Relaxed point defects in In2TeO5 (P21/c)

Each is one defect in a periodic cell, named by the atoms that it adds and removes. Nearby atoms may have rearranged, and its site needn't be the most stable one. Unless it was free, the lattice is the bulk crystal's, which may come from another functional.

In in place of one O atom (In17O39Te8, charge +2, atomic moments summing to 0.7 μB), loosely relaxed in r2SCAN:
64
Lattice="8.2066 -5.3924 0.0118 8.2066 5.3924 0.0118 3.7157 0 10.6247" pbc="T T T"
In 9.797 -2.853 0.014
O 8.319 -1.357 0.362
O 8.502 4.06 0.361
O 5.627 -0.759 0.805
O 13.834 -0.695 0.88
O 11.525 3.102 1.235
In 12.38 -2.582 1.27
In 15.979 0.22 1.598
In 7.592 0.257 1.56
Te 3.992 -0.637 1.757
O 6.148 2.036 1.828
O 6.343 -3.55 1.901
O 9.444 -3.881 1.993
O 9.318 1.573 1.972
Te 12.678 0.39 2.102
O 12.752 -1.159 3.302
O 4.619 -1.285 3.394
O 7.691 -0.752 3.371
O 15.957 -0.808 3.414
Te 10.005 2.348 3.54
Te 10.072 -3.142 3.615
In 6.482 -2.434 3.768
In 6.435 2.994 3.768
O 11.065 0.847 3.97
O 2.738 0.693 4.105
O 8.454 -3.405 4.562
O 8.497 1.995 4.619
O 5.785 1.369 4.927
O 13.976 1.347 4.961
In 4.299 -0.15 5.313
In 15.783 0.134 5.348
In 7.588 0.157 5.315
In 12.437 -0.136 5.37
O 6.127 -1.356 5.691
O 14.267 -1.348 5.679
O 11.583 -2.002 6.081
O 11.62 3.394 6.057
O 9.202 -0.648 6.437
O 17.384 -0.696 6.472
In 13.63 -2.951 6.904
In 13.661 2.419 6.914
Te 9.966 -2.226 7.048
Te 10.032 3.162 7.041
O 4.163 0.788 7.204
O 12.3 0.81 7.245
O 15.479 1.186 7.286
O 7.326 1.324 7.288
O 10.637 3.983 8.646
O 13.69 -1.947 8.729
O 10.558 -1.481 8.672
O 13.739 3.445 8.722
Te 16.035 0.39 8.903
Te 7.9 0.539 8.889
In 12.415 -0.287 9.024
In 4.312 -0.247 8.995
O 8.63 -3.456 9.538
O 8.639 2.099 9.682
O 14.392 0.635 9.809
O 6.263 0.671 9.822
O 11.752 -4.097 10.282
O 11.729 1.29 10.285
In 10.489 2.94 10.5
In 10.261 -2.58 10.568
In 13.636 2.466 10.599

In in place of one O atom (In17O39Te8, charge +4, atomic moments summing to 0.7 μB), loosely relaxed in r2SCAN:
64
Lattice="8.2066 -5.3924 0.0118 8.2066 5.3924 0.0118 3.7157 0 10.6247" pbc="T T T"
O 8.264 -1.397 0.324
O 8.421 4.034 0.349
O 13.419 -0.865 0.617
O 5.669 -0.875 0.894
O 11.436 3.182 1.278
In 12.506 -2.683 1.493
In 7.631 0.232 1.563
In 16.168 0.198 1.657
Te 4.028 -0.627 1.805
O 9.545 -3.754 1.897
Te 12.717 0.457 1.86
O 9.377 1.52 1.944
O 6.253 2.061 1.892
O 14.343 1.501 2.027
O 12.951 -0.94 3.176
O 4.591 -1.312 3.447
O 7.689 -0.784 3.367
O 16.089 -0.783 3.446
Te 10.052 2.37 3.49
Te 10.119 -3.05 3.584
In 6.6 3.005 3.831
In 6.468 -2.395 3.853
O 11.229 0.962 3.895
O 2.844 0.803 4.014
O 8.489 -3.396 4.459
O 8.545 1.961 4.576
O 5.824 1.391 4.951
O 14.049 1.381 5.003
In 4.3 -0.113 5.343
In 12.487 -0.089 5.315
In 7.61 0.168 5.332
In 15.834 0.194 5.384
O 6.144 -1.312 5.746
O 14.321 -1.312 5.667
O 11.628 -1.975 6.011
O 11.689 3.415 6.112
O 17.506 -0.638 6.341
O 9.281 -0.599 6.356
In 13.637 -2.924 6.875
Te 9.988 -2.206 6.942
In 13.673 2.437 6.949
Te 10.032 3.182 6.96
O 4.133 0.841 7.226
O 12.322 0.809 7.213
O 15.567 1.298 7.359
O 7.342 1.366 7.366
O 10.514 -1.529 8.625
O 10.548 3.963 8.622
O 13.684 -1.917 8.7
O 13.725 3.46 8.757
Te 15.957 0.312 8.923
In 4.212 -0.289 8.961
In 12.349 -0.274 8.982
Te 7.793 0.528 8.967
O 14.309 0.576 9.812
O 6.131 0.667 9.853
O 16.709 1.69 9.963
O 8.453 2.033 9.964
O 11.62 -4.155 10.336
O 11.665 1.267 10.282
In 13.361 -2.9 10.492
In 10.191 -2.593 10.49
In 10.426 2.914 10.451
In 13.598 2.449 10.596

In in place of one O atom (In17O39Te8, charge -2, atomic moments summing to 0.7 μB), loosely relaxed in r2SCAN:
64
Lattice="8.2066 -5.3924 0.0118 8.2066 5.3924 0.0118 3.7157 0 10.6247" pbc="T T T"
In 9.977 -2.703 0.066
O 8.311 -1.24 0.303
O 8.496 4.118 0.355
O 5.508 -0.696 0.708
O 14.054 -0.527 0.853
O 11.642 2.93 1.088
In 7.554 0.302 1.526
In 15.97 0.328 1.614
Te 3.837 -0.674 1.691
In 12.247 -3.049 1.754
O 6.581 -3.312 1.866
Te 12.509 0.131 1.912
O 6.359 2.089 1.867
O 9.377 1.522 1.972
O 9.494 -4.011 2.14
O 12.795 -1.26 3.324
O 4.54 -1.254 3.362
O 16.001 -0.776 3.425
O 7.613 -0.661 3.363
Te 10.061 2.246 3.562
Te 10.14 -3.203 3.737
In 6.453 -2.418 3.72
In 6.504 3.025 3.783
O 10.86 0.657 4.127
O 10.603 -4.792 4.648
O 8.31 -3.36 4.566
O 8.484 2.026 4.595
O 5.755 1.404 4.933
O 13.917 1.384 4.963
In 4.264 -0.126 5.29
In 12.492 -0.143 5.295
In 7.568 0.16 5.296
In 15.841 0.183 5.319
O 6.075 -1.334 5.662
O 14.326 -1.321 5.68
O 11.673 -1.956 6.129
O 11.571 3.421 6.056
O 9.145 -0.71 6.45
O 17.189 -0.849 6.651
In 13.666 -2.932 6.915
In 13.638 2.429 6.89
Te 10.005 -2.277 6.975
Te 10.033 3.091 7.109
O 4.193 0.801 7.215
O 12.271 0.825 7.201
O 7.322 1.252 7.224
O 15.469 1.186 7.265
O 10.55 -1.494 8.617
O 13.712 -1.845 8.671
O 13.733 3.476 8.681
O 10.667 3.994 8.652
Te 7.957 0.46 8.828
Te 15.998 0.351 8.879
In 4.339 -0.189 9.037
In 12.378 -0.235 9.001
O 8.78 -3.553 9.394
O 8.79 2.049 9.389
O 14.352 0.741 9.724
O 6.341 0.649 9.774
O 11.706 1.396 10.243
O 11.887 -3.975 10.263
In 10.289 -2.536 10.558
In 13.595 2.53 10.607
In 10.368 3.024 10.563

In in place of one Te atom (In17O40Te7, charge -3), loosely relaxed in r2SCAN:
64
Lattice="8.2066 -5.3924 0.0118 8.2066 5.3924 0.0118 3.7157 0 10.6247" pbc="T T T"
In 6.559 2.824 0.011
O 8.435 -1.341 0.416
O 8.451 4.057 0.364
O 5.705 -0.704 0.835
O 11.533 -2.068 1.135
O 14.138 -0.839 1.067
O 11.433 3.433 1.176
Te 12.348 -0.434 1.545
In 7.705 0.265 1.597
In 15.992 0.268 1.642
Te 4.082 -0.426 1.755
O 9.627 -3.917 1.943
O 6.465 -3.459 1.872
O 9.486 1.523 1.992
O 6.363 1.873 1.952
O 12.78 -1.156 3.312
O 4.629 -1.234 3.367
O 7.765 -0.774 3.42
O 16.043 -0.804 3.455
Te 10.147 -3.113 3.582
Te 10.033 2.279 3.618
In 6.48 -2.455 3.705
In 6.391 3.014 3.697
O 2.76 0.715 4.148
O 10.824 0.73 4.252
O 8.491 -3.423 4.417
O 8.42 1.991 4.566
O 13.966 1.333 4.87
O 5.743 1.357 4.939
In 4.296 -0.195 5.337
In 12.466 -0.156 5.311
In 7.578 0.134 5.34
In 15.823 0.147 5.373
O 6.112 -1.387 5.64
O 14.315 -1.369 5.647
O 11.65 3.34 6.044
O 11.573 -1.967 6.07
O 9.255 4.579 6.401
O 8.948 -0.861 6.699
In 13.516 -2.923 6.852
In 13.87 2.353 6.935
O 15.665 1.277 7.119
Te 10.084 3.07 7.065
O 4.123 0.747 7.227
O 12.417 0.833 7.213
Te 9.926 -2.365 7.303
O 7.211 1.193 7.264
O 13.711 -1.973 8.688
O 10.775 -1.341 8.651
O 13.804 3.543 8.675
O 10.716 3.822 8.672
Te 7.861 0.395 8.846
In 4.265 -0.268 9.044
In 12.572 -0.195 9.048
In 16.232 0.404 9.022
O 8.94 -2.97 9.116
O 8.744 1.936 9.41
O 6.289 0.698 9.879
O 14.29 0.757 9.874
O 11.811 -4.068 10.285
O 11.667 1.315 10.304
In 13.626 -2.832 10.604
In 10.337 -2.504 10.58
In 13.591 2.535 10.582

In in place of one Te atom (In17O40Te7, charge -1), loosely relaxed in r2SCAN:
64
Lattice="8.2066 -5.3924 0.0118 8.2066 5.3924 0.0118 3.7157 0 10.6247" pbc="T T T"
In 6.572 2.881 0.01
O 13.5 -0.67 0.167
O 8.436 -1.334 0.39
O 8.381 4.056 0.434
O 5.731 -0.739 0.855
O 11.49 3.368 1.101
O 11.32 -1.939 1.311
Te 12.209 -0.327 1.56
In 7.699 0.27 1.586
Te 4.079 -0.481 1.735
In 16.115 0.307 1.705
O 6.454 -3.56 1.872
O 6.393 1.959 1.903
O 9.714 -3.94 1.96
O 9.511 1.469 2
O 13.056 -1.003 3.122
O 4.586 -1.264 3.37
O 7.7 -0.77 3.407
O 16.112 -0.817 3.482
Te 10.135 -3.109 3.608
Te 10.09 2.238 3.629
In 6.439 -2.46 3.68
In 6.471 2.986 3.717
O 10.857 0.658 4.24
O 2.673 0.728 4.278
O 8.436 -3.429 4.351
O 8.472 1.98 4.587
O 5.76 1.359 4.934
O 13.97 1.364 4.905
In 4.273 -0.168 5.347
In 12.514 -0.119 5.315
In 7.578 0.111 5.335
In 15.82 0.16 5.373
O 14.306 -1.357 5.614
O 6.043 -1.372 5.666
O 11.236 3.532 5.902
O 11.642 -1.926 6.101
O 8.993 -0.857 6.662
In 13.6 -2.935 6.87
In 13.888 2.386 6.953
O 16.948 -0.921 7.063
O 15.692 1.361 7.081
Te 10.031 -2.336 7.224
O 12.456 0.871 7.247
Te 9.962 3.025 7.186
O 4.168 0.759 7.262
O 7.248 1.177 7.262
O 13.815 -1.93 8.689
O 10.755 -1.352 8.663
O 10.746 3.829 8.69
Te 7.9 0.39 8.846
In 16.273 0.398 8.829
O 13.805 3.483 8.755
O 9.14 -3.275 9.133
In 4.304 -0.273 9.078
In 12.596 -0.217 9.057
O 8.78 1.953 9.386
O 6.34 0.7 9.885
O 14.527 0.601 9.964
O 11.896 -4.073 10.325
O 11.76 1.338 10.289
In 13.66 -2.824 10.606
In 10.382 -2.547 10.603
In 13.617 2.457 10.622

In in place of one Te atom (In17O40Te7, charge -2, atomic moments summing to 0.7 μB), loosely relaxed in r2SCAN:
64
Lattice="8.2066 -5.3924 0.0118 8.2066 5.3924 0.0118 3.7157 0 10.6247" pbc="T T T"
In 6.581 2.834 0.019
O 8.446 -1.345 0.417
O 8.429 4.041 0.383
O 5.714 -0.696 0.831
O 13.971 -0.724 0.85
O 11.527 -2.05 1.126
O 11.456 3.41 1.16
In 7.711 0.265 1.596
In 15.954 0.268 1.615
Te 12.291 -0.451 1.676
Te 4.079 -0.435 1.74
O 9.625 -3.947 1.935
O 6.449 -3.462 1.868
O 6.392 1.911 1.939
O 9.511 1.499 1.998
O 12.818 -1.193 3.34
O 4.618 -1.22 3.364
O 7.758 -0.769 3.415
O 16.002 -0.794 3.426
Te 10.122 -3.144 3.572
Te 10.071 2.251 3.622
In 6.459 -2.44 3.69
In 6.44 2.979 3.729
O 2.707 0.691 4.19
O 10.85 0.684 4.234
O 8.457 -3.419 4.389
O 8.455 1.986 4.573
O 13.919 1.349 4.849
O 5.764 1.355 4.949
In 4.294 -0.172 5.334
In 12.475 -0.156 5.348
In 7.598 0.121 5.34
In 15.789 0.17 5.331
O 6.096 -1.37 5.634
O 14.313 -1.365 5.653
O 11.601 -1.971 6.096
O 11.578 3.399 6.057
O 17.297 -0.81 6.571
O 9.013 -0.829 6.671
In 13.576 -2.939 6.878
In 13.804 2.392 6.9
O 15.624 1.366 7.032
Te 10.035 3.087 7.107
O 4.152 0.753 7.24
O 12.434 0.823 7.249
Te 9.99 -2.338 7.256
O 7.249 1.194 7.262
O 13.761 -1.97 8.704
O 10.781 -1.353 8.662
O 13.768 3.491 8.698
O 10.657 3.879 8.701
Te 7.891 0.402 8.849
In 16.206 0.475 8.821
O 8.983 -3.077 9.139
In 4.271 -0.282 9.052
In 12.612 -0.215 9.077
O 8.76 1.951 9.415
O 6.309 0.684 9.87
O 14.423 0.674 9.967
O 11.823 -4.076 10.283
O 11.729 1.32 10.3
In 13.627 -2.854 10.61
In 10.348 -2.508 10.583
In 13.618 2.499 10.598
